Relaxed crystal structures

LiTiVO4 (Imma), relaxed in r2SCAN+U:
{"group": "Imma", "cell": {"a": 5.91, "b": 5.876, "c": 8.446}, "sites": [["Li", "4e", 0, 0.25, 0.6213], ["Ti", "4c", 0.25, 0.25, 0.25], ["V", "4a", 0, 0, 0], ["O", "8h", 0, 0.0274, 0.2429], ["O", "8i", 0.2281, 0.25, 0.0174]]}
